Relaxed structures: I41/amd YPO4(100) on P63mc InN(10-10)

1 cell of YPO4(100) on 2 of InN(10-10), with [001] along [0001]; the film is strained by +3.2% and −5.0% in the plane and +1.6% along its normal. The learned potential PET-MAD placed the film on the substrate, for up to three pairs of terminations. DFT then relaxed up to 6 Å on each side of the interface, with the rest of the substrate held and the rest of the film rigid, and the same atoms of each slab alone.

The strained slab of I41/amd YPO4(100) alone (48 O, 12 P and 12 Y atoms), relaxed in r2SCAN+rVV10:
72
Lattice="0 5.723 0 -7.0808 0 0 0 0 33.6" pbc="T T F"
O -1.752 3.313 6.868
O -5.292 3.855 6.869
O -6.502 1.895 7.987
O -4.082 1.896 7.989
P -5.293 2.861 8.005
P -1.752 4.307 8.005
O -2.962 5.272 7.989
O -0.542 5.273 7.987
Y -1.752 1.497 8.134
Y -5.293 5.671 8.135
O -1.751 3.453 9.308
O -5.294 3.715 9.308
O -5.292 0.5 10.353
O -1.752 0.945 10.352
P -1.754 0.006 11.571
P -5.291 1.44 11.571
O -6.522 2.355 11.571
O -4.063 2.358 11.568
Y -1.752 2.88 11.566
Y -5.293 4.288 11.566
O -2.982 4.811 11.569
O -0.523 4.813 11.571
O -5.287 0.515 12.791
O -1.757 0.931 12.79
O -1.746 3.374 13.839
O -5.299 3.792 13.838
Y -5.293 0.007 15.057
Y -1.752 1.437 15.058
O -6.518 1.942 15.057
O -4.061 1.948 15.057
P -5.292 2.863 15.058
P -1.752 4.305 15.057
O -2.982 5.221 15.057
O -0.526 5.225 15.057
O -1.747 3.377 16.277
O -5.298 3.793 16.276
O -5.286 0.513 17.325
O -1.759 0.93 17.325
P -1.752 0.001 18.544
P -5.293 1.443 18.543
O -6.523 2.359 18.543
O -4.066 2.363 18.543
Y -1.752 2.868 18.543
Y -5.293 4.298 18.544
O -2.978 4.803 18.543
O -0.521 4.81 18.543
O -5.287 0.515 19.763
O -1.757 0.931 19.762
O -1.746 3.374 20.811
O -5.299 3.792 20.811
Y -5.293 0.02 22.038
Y -1.754 1.424 22.037
O -6.523 1.952 22.031
O -4.063 1.955 22.028
P -5.294 2.868 22.03
P -1.751 4.3 22.03
O -2.982 5.212 22.026
O -0.523 5.216 22.031
O -1.753 3.365 23.249
O -5.294 3.804 23.248
O -5.29 0.591 24.294
O -1.756 0.85 24.293
Y -1.753 2.805 25.459
Y -5.293 4.358 25.462
P -5.293 1.445 25.598
O -6.504 2.408 25.61
O -4.082 2.409 25.613
O -2.963 4.756 25.614
O -0.541 4.758 25.611
P -1.753 5.72 25.599
O -5.294 0.453 26.736
O -1.752 0.991 26.736
